Relaxed surfaces of Be3Ge4Cu29 (Cm)

Miller indices refer to the conventional cell with roughly a = 8.8 Å, b = 15.3 Å, c = 6.2 Å, beta = 90.1°. A slab's termination, or an adsorbate's site, needn't be the most stable one. Unless it was free, the lattice is the bulk crystal's, which may come from another functional.

A (001) slab (6 Be, 58 Cu and 8 Ge atoms), relaxed in RPBE with the first 24 atoms held:
72
Lattice="9.0359 0 0 -4.4992 7.8361 0 0 0 24.8294" pbc="T T F"
Be 3.829 6.614 11.319
Ge 5.996 0.021 11.388
Cu 3.7 1.3 11.412
Be 8.3 1.262 11.381
Ge 1.493 2.579 11.397
Cu 6.072 2.577 11.41
Cu -0.715 3.856 11.412
Cu 3.794 3.967 11.408
Ge -2.967 5.211 11.388
Cu 1.551 5.265 11.408
Cu -0.788 6.549 11.41
Be -3.039 7.826 11.381
Cu 7.568 0.01 13.417
Cu 0.742 1.282 13.446
Cu -3.76 6.568 13.417
Cu 5.258 1.298 13.54
Cu 7.556 2.569 13.517
Cu 5.304 3.886 13.548
Cu -1.492 5.206 13.54
Cu 0.729 6.534 13.548
Cu -1.534 7.832 13.517
Cu 3.032 2.605 13.554
Cu 0.75 3.926 13.554
Ge 3.039 5.25 13.561
Ge 3.031 5.236 6.976
Cu 3.018 0.005 7.196
Cu 7.549 0.002 7.244
Cu 0.749 1.293 7.24
Cu 5.285 1.319 7.207
Cu -1.499 2.62 7.196
Cu 3.014 2.609 7.198
Cu 0.762 3.913 7.198
Cu 5.266 3.934 7.197
Cu -1.487 5.24 7.207
Cu -3.757 6.548 7.244
Cu 0.789 6.525 7.197
Cu 2.264 1.278 9.3
Cu 6.816 1.323 9.308
Cu -0.019 2.599 9.3
Cu 4.525 2.617 9.285
Cu 2.271 3.923 9.297
Cu 6.776 3.933 9.26
Cu 0.017 5.227 9.285
Cu 4.491 5.253 9.338
Cu 2.319 6.51 9.338
Cu -2.246 6.57 9.308
Cu 0.036 7.835 9.26
Cu 0.007 0.012 9.447
Cu 0.004 0.007 15.62
Cu 2.236 1.294 15.627
Cu 6.795 1.286 15.614
Cu 0.009 2.584 15.627
Cu 4.552 5.246 15.645
Cu -2.268 6.533 15.614
Cu 2.282 6.56 15.645
Cu 4.518 0.002 15.66
Cu 4.533 2.599 15.665
Cu -2.248 3.919 15.66
Cu 2.251 3.888 15.699
Cu -0.003 5.225 15.665
Be 8.334 1.22 17.49
Be 3.834 6.623 17.498
Be -3.092 7.835 17.49
Cu 6.097 2.523 17.75
Cu -0.848 6.544 17.75
Cu 3.667 1.297 17.752
Cu -0.701 3.826 17.752
Cu 3.82 4.009 17.762
Cu 1.575 5.309 17.762
Ge 1.507 2.602 17.98
Ge 6.025 5.242 17.958
Ge 1.545 7.835 17.958

A (001) slab with Cl added as an adsorbate (6 Be, 1 Cl, 58 Cu and 8 Ge atoms), relaxed in RPBE with the first 48 atoms held:
73
Lattice="9.0359 0 0 -4.4992 7.8361 0 0 0 24.8294" pbc="T T F"
Ge 3.031 5.236 5.726
Cu 3.018 0.005 5.946
Cu -1.499 2.62 5.946
Cu 3.014 2.609 5.948
Cu 0.762 3.913 5.948
Cu 5.266 3.934 5.947
Cu 0.789 6.525 5.947
Cu 7.549 0.002 5.994
Cu 0.749 1.293 5.99
Cu 5.285 1.319 5.957
Cu -1.487 5.24 5.957
Cu -3.757 6.548 5.994
Cu 4.525 2.617 8.035
Cu 2.271 3.923 8.047
Cu 6.776 3.933 8.01
Cu 0.017 5.227 8.035
Cu 0.036 7.835 8.01
Cu 2.264 1.278 8.05
Cu 6.816 1.323 8.058
Cu -0.019 2.599 8.05
Cu 4.491 5.253 8.088
Cu 2.319 6.51 8.088
Cu -2.246 6.57 8.058
Cu 0.007 0.012 8.197
Ge 5.996 0.021 10.138
Be 8.3 1.262 10.131
Ge 1.493 2.579 10.147
Ge -2.967 5.211 10.138
Be 3.829 6.614 10.069
Be -3.039 7.826 10.131
Cu 3.7 1.3 10.162
Cu 6.072 2.577 10.16
Cu -0.715 3.856 10.162
Cu 3.794 3.967 10.158
Cu 1.551 5.265 10.158
Cu -0.788 6.549 10.16
Cu 7.568 0.01 12.167
Cu 0.742 1.282 12.196
Cu -3.76 6.568 12.167
Cu 5.258 1.298 12.29
Cu 3.032 2.605 12.304
Cu 7.556 2.569 12.267
Cu 0.75 3.926 12.304
Cu 5.304 3.886 12.298
Cu -1.492 5.206 12.29
Ge 3.039 5.25 12.311
Cu 0.729 6.534 12.298
Cu -1.534 7.832 12.267
Cu 0.006 0.011 14.413
Cu 4.487 0.004 14.378
Cu 2.213 1.306 14.387
Cu 6.809 1.268 14.378
Cu 0.031 2.569 14.387
Cu 4.534 2.599 14.419
Cu -2.23 3.893 14.378
Cu 2.275 3.929 14.41
Cu -0.004 5.226 14.419
Cu 4.573 5.269 14.41
Cu -2.291 6.537 14.378
Cu 2.292 6.589 14.41
Be 1.599 0.006 16.274
Be -0.791 1.39 16.274
Be 3.722 6.43 16.288
Cu 3.627 1.312 16.511
Cu 6.099 2.482 16.513
Cu -0.668 3.799 16.511
Cu 3.849 4.028 16.522
Cu 1.576 5.344 16.522
Cu -0.885 6.525 16.513
Ge 5.807 0 16.656
Ge 1.615 2.79 16.688
Ge -2.892 5.036 16.656
Cl 4.531 7.826 17.76

A (001) slab with Cl added as an adsorbate (6 Be, 1 Cl, 58 Cu and 8 Ge atoms), relaxed in RPBE with the first 48 atoms held:
73
Lattice="9.0359 0 0 -4.4992 7.8361 0 0 0 24.8294" pbc="T T F"
Ge 1.507 2.602 5.6
Ge 6.025 5.242 5.622
Ge 1.545 7.835 5.622
Cu 3.667 1.297 5.827
Cu 6.097 2.523 5.83
Cu -0.701 3.826 5.827
Cu 3.82 4.009 5.817
Cu 1.575 5.309 5.817
Cu -0.848 6.544 5.83
Be 8.334 1.22 6.089
Be 3.834 6.623 6.082
Be -3.092 7.835 6.089
Cu 4.518 0.002 7.92
Cu 4.533 2.599 7.914
Cu -2.248 3.919 7.92
Cu 2.251 3.888 7.881
Cu -0.003 5.225 7.914
Cu 4.552 5.246 7.934
Cu 2.282 6.56 7.934
Cu 0.004 0.007 7.959
Cu 2.236 1.294 7.953
Cu 6.795 1.286 7.966
Cu 0.009 2.584 7.953
Cu -2.268 6.533 7.966
Cu 5.258 1.298 10.039
Cu 3.032 2.605 10.026
Cu 0.75 3.926 10.026
Cu 5.304 3.886 10.031
Cu -1.492 5.206 10.039
Ge 3.039 5.25 10.019
Cu 0.729 6.534 10.031
Cu 0.742 1.282 10.133
Cu 7.556 2.569 10.063
Cu -1.534 7.832 10.063
Cu 7.568 0.01 10.162
Cu -3.76 6.568 10.162
Ge 5.996 0.021 12.191
Cu 3.7 1.3 12.167
Be 8.3 1.262 12.198
Ge 1.493 2.579 12.183
Cu 6.072 2.577 12.17
Cu -0.715 3.856 12.167
Cu 3.794 3.967 12.171
Ge -2.967 5.211 12.191
Cu 1.551 5.265 12.171
Cu -0.788 6.549 12.17
Be -3.039 7.826 12.198
Be 3.829 6.614 12.261
Cu 0.01 0.007 14.122
Cu 6.822 1.32 14.25
Cu 4.49 5.249 14.225
Cu 2.286 1.251 14.298
Cu -0.015 2.594 14.257
Cu 4.534 2.614 14.274
Cu 2.275 3.914 14.26
Cu -2.233 3.954 14.336
Cu 0.018 5.234 14.321
Cu 2.297 6.502 14.274
Cu -2.226 6.564 14.287
Cu 0.034 7.825 14.335
Cu 7.557 0.02 16.329
Cu 0.746 1.294 16.325
Cu 5.312 1.355 16.339
Cu 0.796 3.868 16.344
Cu 5.238 6.548 16.294
Cu 2.998 0.054 16.433
Cu -1.486 2.608 16.361
Cu 3.031 2.627 16.365
Cu 5.265 3.93 16.363
Cu -1.508 5.188 16.432
Cu 0.86 6.532 16.448
Ge 3.06 5.216 16.599
Cl -0.751 6.525 18.287

A (001) slab with OH added as an adsorbate (6 Be, 58 Cu, 8 Ge, 1 H and 1 O atoms), relaxed in RPBE with the first 48 atoms held:
74
Lattice="9.0359 0 0 -4.4992 7.8361 0 0 0 24.8294" pbc="T T F"
Ge 3.031 5.236 5.726
Cu 3.018 0.005 5.946
Cu -1.499 2.62 5.946
Cu 3.014 2.609 5.948
Cu 0.762 3.913 5.948
Cu 5.266 3.934 5.947
Cu 0.789 6.525 5.947
Cu 7.549 0.002 5.994
Cu 0.749 1.293 5.99
Cu 5.285 1.319 5.957
Cu -1.487 5.24 5.957
Cu -3.757 6.548 5.994
Cu 4.525 2.617 8.035
Cu 2.271 3.923 8.047
Cu 6.776 3.933 8.01
Cu 0.017 5.227 8.035
Cu 0.036 7.835 8.01
Cu 2.264 1.278 8.05
Cu 6.816 1.323 8.058
Cu -0.019 2.599 8.05
Cu 4.491 5.253 8.088
Cu 2.319 6.51 8.088
Cu -2.246 6.57 8.058
Cu 0.007 0.012 8.197
Ge 5.996 0.021 10.138
Be 8.3 1.262 10.131
Ge 1.493 2.579 10.147
Ge -2.967 5.211 10.138
Be 3.829 6.614 10.069
Be -3.039 7.826 10.131
Cu 3.7 1.3 10.162
Cu 6.072 2.577 10.16
Cu -0.715 3.856 10.162
Cu 3.794 3.967 10.158
Cu 1.551 5.265 10.158
Cu -0.788 6.549 10.16
Cu 7.568 0.01 12.167
Cu 0.742 1.282 12.196
Cu -3.76 6.568 12.167
Cu 5.258 1.298 12.29
Cu 3.032 2.605 12.304
Cu 7.556 2.569 12.267
Cu 0.75 3.926 12.304
Cu 5.304 3.886 12.298
Cu -1.492 5.206 12.29
Ge 3.039 5.25 12.311
Cu 0.729 6.534 12.298
Cu -1.534 7.832 12.267
Cu 0.007 0.012 14.286
Cu 4.494 0.003 14.392
Cu 2.211 1.302 14.395
Cu 6.813 1.269 14.383
Cu 0.028 2.566 14.395
Cu 4.534 2.598 14.436
Cu -2.234 3.898 14.392
Cu 2.273 3.926 14.423
Cu -0.004 5.226 14.436
Cu 4.572 5.275 14.417
Cu -2.292 6.54 14.383
Cu 2.298 6.591 14.417
Be 8.276 1.319 16.27
Be 3.763 6.499 16.283
Be -2.976 7.833 16.269
Cu 3.603 1.301 16.534
Cu 6.116 2.464 16.536
Cu -0.666 3.772 16.534
Cu 3.854 4.056 16.544
Cu 1.598 5.362 16.544
Cu -0.908 6.531 16.536
Ge 1.623 2.803 16.712
Ge 6.148 5.028 16.694
Ge 1.3 7.835 16.694
O 4.533 7.828 17.106
H 4.534 7.83 18.081
